Relaxed surfaces of La2Sc2Sn2O (I4/mmm)

Miller indices refer to the conventional cell with roughly a = 4.5 Å, c = 16.9 Å. A slab's termination, or an adsorbate's site, needn't be the most stable one. Unless it was free, the lattice is the bulk crystal's, which may come from another functional.

A (001) slab (2 La, 1 O, 2 Sc and 2 Sn atoms), relaxed in RPBE:
7
Lattice="4.5298 0 0 0 4.5298 0 0 0 21.5587" pbc="T T F"
La 0 0 8.041
Sn 2.265 2.265 8.623
O 0 0 10.779
Sc 2.265 0 10.779
Sc 0 2.265 10.779
Sn 2.265 2.265 12.936
La 0 0 13.518

A (001) slab with N added as an adsorbate (4 La, 1 N, 2 O, 4 Sc and 4 Sn atoms), relaxed in RPBE with the first 10 atoms held:
15
Lattice="4.5298 4.5298 0 -4.5298 4.5298 0 0 0 21.5587" pbc="T T F"
La 0 0 6.791
La 0 4.53 6.791
Sn -2.265 2.265 7.373
Sn 2.265 2.265 7.373
O 0 0 9.529
Sc 0 2.265 9.529
Sc -2.265 4.53 9.529
O 0 4.53 9.529
Sc 2.265 4.53 9.529
Sc 0 6.795 9.529
Sn -2.179 2.265 11.54
Sn 2.179 2.265 11.54
La 0 4.959 12.971
La 0 8.63 12.971
N 0 6.795 14.002

A (001) slab with N added as an adsorbate (4 La, 1 N, 2 O, 4 Sc and 4 Sn atoms), relaxed in RPBE with the first 10 atoms held:
15
Lattice="4.5298 4.5298 0 -4.5298 4.5298 0 0 0 21.5587" pbc="T T F"
La 0 0 6.791
La 0 4.53 6.791
Sn -2.265 2.265 7.373
Sn 2.265 2.265 7.373
O 0 0 9.529
Sc 0 2.265 9.529
Sc -2.265 4.53 9.529
O 0 4.53 9.529
Sc 2.265 4.53 9.529
Sc 0 6.795 9.529
Sn 2.159 2.265 11.525
Sn -2.205 2.265 11.672
La -0.153 4.873 12.694
La -0.153 8.716 12.694
N -0.99 6.795 13.402

A (001) slab (4 La, 2 O, 4 Sc and 4 Sn atoms), relaxed in RPBE with the first 10 atoms held:
14
Lattice="4.5298 4.5298 0 -4.5298 4.5298 0 0 0 21.5587" pbc="T T F"
La 0 0 6.791
La 0 4.53 6.791
Sn -2.265 2.265 7.373
Sn 2.265 2.265 7.373
O 0 0 9.529
Sc 0 2.265 9.529
Sc -2.265 4.53 9.529
O 0 4.53 9.529
Sc 2.265 4.53 9.529
Sc 0 6.795 9.529
Sn -2.265 2.265 11.691
Sn 2.265 2.265 11.691
La 0 0 12.257
La 0 4.529 12.257
